Relaxed structures: Pt(111) on SrMoO4(112) (scheelite structure)

The metal film is strained to fit the substrate, and the learned potential PET-MAD placed it. DFT then relaxed the substrate's upper half and the film's two nearest planes, with the rest of the film rigid.

The strained film alone (68 Pt atoms), relaxed in r2SCAN+rVV10:
68
Lattice="0 7.0613 0 -15.2301 0 0 0 0 29.5807" pbc="T T F"
Pt -2.757 0.288 17
Pt -5.443 0.706 16.999
Pt -8.128 1.121 16.996
Pt -10.816 1.536 16.997
Pt -13.503 1.954 16.996
Pt -0.957 2.372 17.002
Pt -3.651 2.781 17
Pt -6.338 3.198 16.998
Pt -9.024 3.614 16.997
Pt -11.709 4.03 16.997
Pt -14.393 4.448 16.997
Pt -1.863 4.859 16.998
Pt -4.55 5.273 16.999
Pt -7.233 5.691 16.998
Pt -9.919 6.106 16.997
Pt -12.609 6.522 16.998
Pt -0.068 6.937 17
Pt -10.174 0.363 19.396
Pt -12.861 0.779 19.397
Pt -0.318 1.194 19.396
Pt -3.006 1.609 19.397
Pt -5.695 2.024 19.397
Pt -8.382 2.44 19.395
Pt -11.069 2.855 19.396
Pt -13.757 3.271 19.396
Pt -1.215 3.686 19.396
Pt -3.903 4.1 19.398
Pt -6.59 4.516 19.397
Pt -9.278 4.932 19.396
Pt -11.966 5.348 19.397
Pt -14.653 5.762 19.397
Pt -2.11 6.177 19.396
Pt -4.799 6.593 19.397
Pt -7.487 7.009 19.396
Pt -14.898 0.024 21.762
Pt -2.355 0.439 21.762
Pt -5.043 0.855 21.762
Pt -7.731 1.27 21.762
Pt -10.418 1.685 21.762
Pt -13.106 2.101 21.762
Pt -0.563 2.516 21.762
Pt -3.251 2.931 21.762
Pt -5.939 3.347 21.762
Pt -8.627 3.762 21.762
Pt -11.314 4.178 21.762
Pt -14.002 4.593 21.762
Pt -1.459 5.008 21.762
Pt -4.147 5.424 21.762
Pt -6.835 5.839 21.762
Pt -9.522 6.254 21.762
Pt -12.21 6.67 21.762
Pt -6.536 0.301 24.029
Pt -9.224 0.716 24.029
Pt -11.911 1.131 24.029
Pt -14.599 1.547 24.029
Pt -2.057 1.962 24.029
Pt -4.744 2.378 24.029
Pt -7.432 2.793 24.029
Pt -10.12 3.208 24.029
Pt -12.807 3.624 24.029
Pt -0.265 4.039 24.029
Pt -2.953 4.454 24.029
Pt -5.64 4.87 24.029
Pt -8.328 5.285 24.029
Pt -11.015 5.7 24.029
Pt -13.703 6.116 24.029
Pt -1.161 6.531 24.029
Pt -3.848 6.947 24.029

The substrate's slab alone (12 Mo, 48 O and 12 Sr atoms), relaxed in r2SCAN+rVV10:
72
Lattice="0 7.0613 0 -15.2301 0 0 0 0 29.5807" pbc="T T F"
O -9.287 6.29 5.5
O -1.672 6.29 5.5
O -8.986 2.441 6.339
O -1.371 2.441 6.339
O -14.765 4.608 6.569
O -7.15 4.608 6.569
O -13.71 1.98 6.823
O -6.095 1.98 6.823
Sr -11.322 2.868 7.239
Sr -3.707 2.868 7.239
Mo -15.159 3.004 7.159
Mo -7.544 3.004 7.159
Mo -9.571 6.493 7.163
Mo -1.956 6.493 7.163
O -11.066 0.44 7.301
O -3.451 0.44 7.301
Sr -13.449 6.58 7.258
Sr -5.834 6.58 7.258
O -10.024 4.9 7.852
O -2.409 4.9 7.852
O -8.104 0.089 7.988
O -0.489 0.089 7.988
O -12.916 4.401 8.649
O -5.301 4.401 8.649
O -7.912 3.024 8.914
O -0.297 3.024 8.914
O -12.864 0.282 9.538
O -5.249 0.282 9.538
O -11.057 2.499 9.691
O -3.442 2.499 9.691
O -9.989 6.943 10.152
O -2.374 6.943 10.152
Mo -11.423 0.902 10.372
Sr -7.615 0.902 10.372
Mo -3.808 0.902 10.372
Sr 0 0.902 10.372
Mo -13.326 4.433 10.372
Sr -9.519 4.433 10.372
Mo -5.711 4.433 10.372
Sr -1.904 4.433 10.372
O -14.746 5.461 10.598
O -7.131 5.461 10.598
O -13.69 2.84 11.068
O -6.075 2.84 11.068
O -11.883 5.052 11.204
O -4.268 5.052 11.204
O -9.222 2.312 11.831
O -1.607 2.312 11.831
O -11.832 0.934 12.095
O -4.216 0.934 12.095
O -9.023 5.247 12.755
O -1.408 5.247 12.755
O -14.722 0.436 12.895
O -7.106 0.436 12.895
Sr -13.424 2.469 13.512
Sr -5.809 2.469 13.512
O -13.679 4.898 13.453
O -6.064 4.898 13.453
Sr -11.295 5.816 13.484
Sr -3.68 5.816 13.484
Mo -9.588 2.331 13.586
Mo -1.973 2.331 13.586
Mo -15.174 5.904 13.585
Mo -7.559 5.904 13.585
O -11.037 3.356 13.923
O -3.421 3.356 13.923
O -9.982 0.728 14.176
O -2.367 0.728 14.176
O -8.147 2.893 14.406
O -0.532 2.893 14.406
O -7.85 6.108 15.246
O -0.235 6.108 15.246

The strained film alone (68 Pt atoms), relaxed in r2SCAN+rVV10:
68
Lattice="0 7.0613 0 -15.2301 0 0 0 0 29.5807" pbc="T T F"
Pt -5.141 0.405 17.261
Pt -7.829 0.82 17.261
Pt -10.517 1.236 17.261
Pt -13.204 1.651 17.261
Pt -0.662 2.067 17.261
Pt -3.349 2.482 17.261
Pt -6.037 2.897 17.261
Pt -8.725 3.313 17.261
Pt -11.412 3.728 17.261
Pt -14.1 4.143 17.261
Pt -1.558 4.559 17.261
Pt -4.245 4.974 17.261
Pt -6.933 5.389 17.261
Pt -9.621 5.805 17.261
Pt -12.308 6.22 17.261
Pt -14.996 6.636 17.261
Pt -2.454 7.051 17.261
Pt -9.778 0.099 19.654
Pt -12.466 0.514 19.654
Pt -15.153 0.929 19.654
Pt -2.611 1.345 19.654
Pt -5.298 1.76 19.654
Pt -7.986 2.175 19.654
Pt -10.674 2.591 19.654
Pt -13.361 3.006 19.654
Pt -0.819 3.421 19.654
Pt -3.507 3.837 19.654
Pt -6.194 4.252 19.654
Pt -8.882 4.668 19.654
Pt -11.57 5.083 19.654
Pt -14.257 5.498 19.654
Pt -1.715 5.914 19.654
Pt -4.403 6.329 19.654
Pt -7.09 6.745 19.654
Pt -1.893 0.2 22.015
Pt -4.58 0.615 22.015
Pt -7.268 1.031 22.015
Pt -9.956 1.446 22.015
Pt -12.643 1.861 22.015
Pt -0.101 2.277 22.015
Pt -2.789 2.692 22.015
Pt -5.476 3.108 22.015
Pt -8.164 3.523 22.015
Pt -10.852 3.938 22.015
Pt -13.539 4.354 22.015
Pt -0.997 4.769 22.015
Pt -3.685 5.184 22.015
Pt -6.372 5.6 22.015
Pt -9.06 6.015 22.015
Pt -11.748 6.431 22.015
Pt -14.435 6.846 22.015
Pt -6.074 0.062 24.282
Pt -8.761 0.477 24.282
Pt -11.449 0.892 24.282
Pt -14.137 1.308 24.282
Pt -1.594 1.723 24.282
Pt -4.282 2.138 24.282
Pt -6.97 2.554 24.282
Pt -9.657 2.969 24.282
Pt -12.345 3.385 24.282
Pt -15.033 3.8 24.282
Pt -2.49 4.215 24.282
Pt -5.178 4.631 24.282
Pt -7.865 5.046 24.282
Pt -10.553 5.461 24.282
Pt -13.241 5.877 24.282
Pt -0.698 6.292 24.282
Pt -3.386 6.707 24.282
